Relaxed structures: I-42d ZnSnP2(110) on F-43m InP(110)

1 cell of ZnSnP2(110) on 2 of InP(110), with [1-1-1] along [1-1-2]; the film is strained by +4.5% and +4.3% in the plane and −2.2% along its normal. The learned potential PET-MAD placed the film on the substrate, for up to three pairs of terminations. DFT then relaxed up to 6 Å on each side of the interface, with the rest of the substrate held and the rest of the film rigid, and the same atoms of each slab alone.

The strained slab of I-42d ZnSnP2(110) alone (24 P, 12 Sn and 12 Zn atoms), relaxed in r2SCAN+rVV10:
48
Lattice="4.162 5.886 0 -4.162 5.886 0 0 0 35.84" pbc="T T F"
P 0.063 1.496 7.112
P -0.062 7.302 7.061
Zn -2.003 8.483 7.678
Sn 2.002 8.465 7.688
P 2 4.494 9.07
Sn -4.157 5.887 9.143
Zn 0.036 5.969 9.063
P -1.965 4.543 9.224
P 0.083 7.419 11.013
Zn -2.065 2.972 11.118
Sn 2.08 2.957 11.114
P -0.075 1.529 11.195
P -2.161 4.486 12.974
Zn 0.004 0.037 13.054
P 2.17 4.487 13.135
Sn 0.005 5.902 13.053
P 0.088 1.545 14.921
Sn -2.076 2.961 15
Zn 2.087 2.978 15.002
P -0.079 7.428 15.079
Sn 0.005 0.015 16.946
P 2.001 4.486 16.867
Zn 0.004 5.923 16.947
P -1.992 4.487 17.027
P 0.088 7.431 18.814
Zn -2.075 2.978 18.894
Sn 2.086 2.961 18.892
P -0.079 1.542 18.972
Zn 0.004 0.037 20.839
P -2.161 4.486 20.759
Sn 0.005 5.902 20.838
P 2.17 4.487 20.92
P 0.088 1.545 22.706
Sn -2.076 2.961 22.785
Zn 2.087 2.978 22.787
P -0.079 7.428 22.864
P 2.001 4.474 24.642
Sn 0.002 0.014 24.727
Zn 0.012 5.916 24.719
P -1.994 4.472 24.825
P 0.115 7.474 26.611
Sn -2.066 8.829 26.688
P -0.079 1.553 26.768
Zn -2.056 3.024 26.78
Sn -0.077 5.537 28.183
Zn 0.08 11.448 28.198
P 2.133 4.436 28.729
P -2.135 4.364 28.785
